Relaxed crystal structures

Lu5Ge3C (P63/mcm), relaxed in r2SCAN:
{"group": "P6_3/mcm", "cell": {"a": 8.233, "c": 6.282}, "sites": [["Lu", "4d", "1/3", "2/3", 0], ["Lu", "6g", 0.2204, 0, 0.25], ["Ge", "6g", 0.5906, 0, 0.25], ["C", "2b", 0, 0, 0]]}

Mo5Si3C (P63/mcm), relaxed in r2SCAN:
{"group": "P6_3/mcm", "cell": {"a": 7.282, "c": 5.198}, "sites": [["Mo", "4d", "1/3", "2/3", 0], ["Mo", "6g", 0.2324, 0, 0.25], ["Si", "6g", 0.5955, 0, 0.25], ["C", "2b", 0, 0, 0]]}

Ta3W2Si3C (P63/mcm), relaxed in r2SCAN:
{"group": "P6_3/mcm", "cell": {"a": 7.407, "c": 5.273}, "sites": [["W", "4d", "1/3", "2/3", 0], ["Ta", "6g", 0.2361, 0, 0.25], ["Si", "6g", 0.5923, 0, 0.25], ["C", "2b", 0, 0, 0]]}

Ta5Ir3C (P63/mcm), relaxed in r2SCAN:
{"group": "P6_3/mcm", "cell": {"a": 7.823, "c": 5.21}, "sites": [["Ta", "4d", "1/3", "2/3", 0], ["Ta", "6g", 0.2311, 0, 0.25], ["Ir", "6g", 0.5866, 0, 0.25], ["C", "2b", 0, 0, 0]]}

Hf5Ir3C (P63/mcm), relaxed in r2SCAN:
{"group": "P6_3/mcm", "cell": {"a": 7.924, "c": 5.621}, "sites": [["Hf", "4d", "1/3", "2/3", 0], ["Hf", "6g", 0.229, 0, 0.25], ["Ir", "6g", 0.5886, 0, 0.25], ["C", "2b", 0, 0, 0]]}

Hf3Ta2Si3C (P63/mcm), relaxed in r2SCAN:
{"group": "P6_3/mcm", "cell": {"a": 7.729, "c": 5.4}, "sites": [["Ta", "4d", "1/3", "2/3", 0], ["Hf", "6g", 0.2378, 0, 0.25], ["Si", "6g", 0.5929, 0, 0.25], ["C", "2b", 0, 0, 0]]}

Ta5B3C (P63/mcm), relaxed in r2SCAN:
{"group": "P6_3/mcm", "cell": {"a": 6.998, "c": 5.187}, "sites": [["Ta", "4d", "1/3", "2/3", 0], ["Ta", "6g", 0.2504, 0, 0.25], ["B", "6g", 0.598, 0, 0.25], ["C", "2b", 0, 0, 0]]}

Hf3Ta2Ir3C (P63/mcm), relaxed in r2SCAN:
{"group": "P6_3/mcm", "cell": {"a": 7.949, "c": 5.351}, "sites": [["Ta", "4d", "1/3", "2/3", 0], ["Hf", "6g", 0.2336, 0, 0.25], ["Ir", "6g", 0.5834, 0, 0.25], ["C", "2b", 0, 0, 0]]}

Ta5Os3C (P63/mcm), relaxed in r2SCAN:
{"group": "P6_3/mcm", "cell": {"a": 7.762, "c": 5.299}, "sites": [["Ta", "4d", "1/3", "2/3", 0], ["Ta", "6g", 0.2316, 0, 0.25], ["Os", "6g", 0.5856, 0, 0.25], ["C", "2b", 0, 0, 0]]}
